Relaxed structures from a DFT study of gaseous GaMe(SMe); name: (methanethiolato)(methyl)gallium

They can include metastable forms and fragments. An ion may have rearranged or come apart. Learned potentials proposed many of the starting structures.

The neutral form of GaMe(SMe) (2 C, 1 Ga, 6 H and 1 S atoms, doublet), relaxed in ωB97X-D3(BJ):
10
pbc="F F F"
Ga -0.072 -0.751 -0.519
C 1.609 -1.352 -1.396
H 2.085 -0.491 -1.873
H 2.282 -1.74 -0.627
H 1.432 -2.129 -2.139
C -1.602 1.299 1.357
S 0.082 1.084 0.704
H -2.335 1.333 0.552
H -1.857 0.499 2.05
H -1.623 2.249 1.891

The cation of GaMe(SMe) (2 C, 1 Ga, 6 H and 1 S atoms, charge +1, singlet), relaxed in ωB97X-D3(BJ):
10
pbc="F F F"
Ga 0.535 0.35 -0.586
C 2.344 -0.261 -0.594
H 2.356 -1.352 -0.574
H 2.831 0.094 -1.505
H 2.864 0.135 0.28
C -2.231 0.112 0.717
S -1.441 1.071 -0.64
H -2.22 -0.954 0.506
H -1.777 0.34 1.678
H -3.262 0.464 0.718

The anion of GaMe(SMe) (2 C, 1 Ga, 6 H and 1 S atoms, charge -1, singlet), relaxed in ωB97X-D3(BJ):
10
pbc="F F F"
Ga 0.918 0.428 0.843
C 2.333 -0.015 -0.619
H 2.315 -1.087 -0.858
H 2.118 0.532 -1.546
H 3.347 0.246 -0.291
C -2.313 0 0.573
S -0.881 -0.291 -0.505
H -2.848 -0.933 0.768
H -1.98 0.417 1.527
H -3.009 0.704 0.108

The neutral form of Ga(SMe) (1 C, 1 Ga, 3 H and 1 S atoms, singlet), relaxed in ωB97X-D3(BJ):
6
pbc="F F F"
Ga -1.981 1.304 -0.19
C 0.517 -0.217 0.074
S -1.148 -0.787 -0.409
H 0.836 -0.744 0.972
H 0.556 0.86 0.288
H 1.219 -0.417 -0.735

The cation of Ga(SMe) (1 C, 1 Ga, 3 H and 1 S atoms, charge +1, doublet), relaxed in ωB97X-D3(BJ):
6
pbc="F F F"
Ga -2.232 1.658 -0.143
C 0.566 -0.272 0.068
S -1.09 -0.723 -0.414
H 0.835 -0.893 0.928
H 0.686 0.784 0.311
H 1.235 -0.554 -0.751

The anion of Ga(SMe) (1 C, 1 Ga, 3 H and 1 S atoms, charge -1, doublet), relaxed in ωB97X-D3(BJ):
6
pbc="F F F"
Ga -2.289 1.36 -0.239
C 0.588 -0.241 0.083
S -1.125 -0.662 -0.381
H 0.898 -0.817 0.96
H 0.655 0.824 0.318
H 1.273 -0.464 -0.741
